Relaxed surfaces of BaHf4Se8 (R-3m)

Miller indices refer to the conventional cell with roughly a = 7.5 Å, c = 23.9 Å. A slab's termination, or an adsorbate's site, needn't be the most stable one. Unless it was free, the lattice is the bulk crystal's, which may come from another functional.

A (0001) slab (4 Ba, 16 Hf and 32 Se atoms), relaxed in r2SCAN+rVV10:
52
Lattice="7.4853 0 0 0 12.9649 0 0 0 31.3736" pbc="T T F"
Ba 0 0.043 8.273
Se 1.943 1.137 10.206
Se 5.542 1.137 10.206
Se 0 4.316 10.233
Se 3.743 4.328 10.212
Se 1.879 7.537 10.182
Se 5.606 7.537 10.182
Se 0 10.731 10.169
Se 3.743 10.809 10.184
Hf 0 8.584 11.733
Hf 3.743 8.612 11.745
Hf 0 2.177 11.811
Hf 3.743 2.218 11.827
Hf 1.892 5.406 11.784
Hf 5.593 5.406 11.784
Hf 1.883 11.883 11.782
Hf 5.602 11.883 11.782
Se 1.836 9.697 13.332
Se 5.649 9.697 13.332
Se 0 12.952 13.337
Se 3.743 0.03 13.367
Se 1.893 3.239 13.413
Se 5.592 3.239 13.413
Se 0 6.52 13.375
Se 3.743 6.498 13.385
Ba 0 4.364 15.716
Ba 3.743 10.762 15.658
Se 0 2.131 18.007
Se 3.743 2.173 18.036
Se 1.907 5.429 18.041
Se 5.579 5.429 18.041
Se 0 8.627 17.989
Se 3.743 8.606 17.998
Se 1.849 11.886 17.961
Se 5.636 11.886 17.961
Hf 0 12.908 19.546
Hf 1.86 3.243 19.592
Hf 5.626 3.243 19.592
Hf 0 6.514 19.629
Hf 3.743 6.542 19.641
Hf 1.85 9.72 19.589
Hf 5.635 9.72 19.589
Hf 3.743 12.948 19.563
Se 3.743 10.81 21.141
Se 1.799 1.024 21.168
Se 5.686 1.024 21.168
Se 0 4.317 21.19
Se 3.743 4.395 21.204
Se 1.863 7.588 21.192
Se 5.622 7.588 21.192
Se 0 10.798 21.162
Ba 3.743 2.118 23.101

A (0001) slab (2 Ba, 8 Hf and 16 Se atoms), relaxed in r2SCAN+rVV10 with the first 9 atoms held:
26
Lattice="7.4853 0 0 -3.7426 6.4825 0 0 0 29.0697" pbc="T T F"
Hf 0 2.161 11.793
Hf 3.743 2.161 11.793
Hf -1.871 5.402 11.793
Hf 1.871 5.402 11.793
Se 0 0 13.368
Se 3.743 0.035 13.383
Se 1.902 3.224 13.383
Se 5.584 3.224 13.383
Ba 0 4.322 15.687
Ba 0 0 8.229
Se 1.931 1.115 10.183
Se 5.554 1.115 10.183
Se 0 4.322 10.195
Se 3.743 4.253 10.183
Se 0 2.115 18.003
Se 3.743 2.161 17.976
Se -1.911 5.425 18.003
Se 1.911 5.425 18.003
Hf 3.743 0.017 19.589
Hf 1.886 3.233 19.589
Hf 5.599 3.233 19.589
Hf 0 0 19.653
Se 0 4.322 21.117
Se 1.881 1.086 21.16
Se 5.604 1.086 21.16
Se 3.743 4.31 21.16

A (01-18) slab (4 Ba, 16 Hf and 32 Se atoms), relaxed in r2SCAN+rVV10 with the first 22 atoms held:
52
Lattice="7.4853 0 0 0 18.9594 0 0 0 27.1233" pbc="T T F"
Hf 0 4.797 11.575
Hf 3.743 4.797 11.575
Ba 0 14.277 11.575
Se 0 0.21 11.914
Se 3.743 0.172 11.915
Se 1.841 6.419 12.588
Se 5.644 6.419 12.588
Hf 1.871 1.842 12.906
Hf 5.614 1.842 12.906
Se 1.902 16.224 13.225
Se 5.584 16.224 13.225
Se 0 3.512 13.897
Se 3.743 3.474 13.899
Ba 3.743 8.366 14.238
Hf 0 17.846 14.238
Hf 3.743 17.846 14.238
Se 0 13.221 14.578
Se 3.743 13.259 14.576
Se 1.902 0.509 15.25
Se 5.584 0.509 15.25
Hf 1.871 14.891 15.569
Hf 5.614 14.891 15.569
Se 1.872 9.267 8.022
Se 5.613 9.267 8.022
Ba 3.743 1.403 9.214
Se 0 6.145 9.207
Se 3.743 6.15 9.234
Hf 3.743 10.732 9.206
Hf 0 10.685 9.26
Se 1.862 12.535 9.559
Se 5.624 12.535 9.559
Hf 1.844 7.687 10.26
Hf 5.642 7.687 10.26
Se 1.806 3.194 10.529
Se 5.679 3.194 10.529
Se 3.743 9.43 11.33
Se 0 9.377 11.42
Se 1.816 10.391 15.755
Se 5.67 10.391 15.755
Se 0 16.524 16.547
Ba 0 2.447 16.64
Se 3.743 16.517 16.553
Hf 3.743 12.031 16.906
Hf 0 12.049 16.955
Se 3.743 7.274 17.317
Se 0 7.189 17.644
Hf 1.848 9.006 17.892
Hf 5.637 9.006 17.892
Se 1.884 13.597 17.934
Se 5.601 13.597 17.934
Se 3.743 10.425 19.115
Se 0 10.483 19.129

A (01-15) slab (3 Ba, 12 Hf and 24 Se atoms), relaxed in r2SCAN+rVV10 with the first 13 atoms held:
39
Lattice="7.4853 0 0 3.7426 13.3178 0 0 0 26.5896" pbc="T T F"
Se 3.743 2.366 11.699
Se 7.485 2.403 11.69
Hf 1.871 4.2 12.336
Hf 5.614 4.2 12.336
Ba 3.743 10.859 12.336
Se 3.743 5.997 12.982
Se 7.485 6.034 12.973
Se 5.644 13.097 13.563
Se 9.326 13.097 13.563
Hf 3.743 1.57 14.231
Hf 7.485 1.57 14.231
Se 1.902 3.362 14.899
Se 5.584 3.362 14.899
Se 7.485 7.8 7.947
Se 3.743 7.844 7.956
Ba 3.743 2.783 8.802
Se 7.485 11.314 8.813
Hf 5.645 9.47 8.895
Hf 9.326 9.47 8.895
Se 3.743 11.284 9.084
Se 1.834 4.988 9.693
Se 5.652 4.988 9.693
Hf 3.743 6.724 10.458
Hf 7.485 6.719 10.45
Se 5.66 8.553 11.264
Se 9.311 8.553 11.264
Se 7.485 10.439 15.313
Se 3.743 10.403 15.403
Ba 7.485 5.684 16.093
Hf 5.637 12.325 16.102
Hf 9.333 12.325 16.102
Se 3.743 0.725 16.813
Se 7.485 0.712 16.792
Se 5.622 7.743 17.746
Se 9.349 7.743 17.746
Hf 7.485 9.602 17.697
Hf 3.743 9.566 17.754
Se 5.613 11.25 18.61
Se 9.358 11.25 18.61
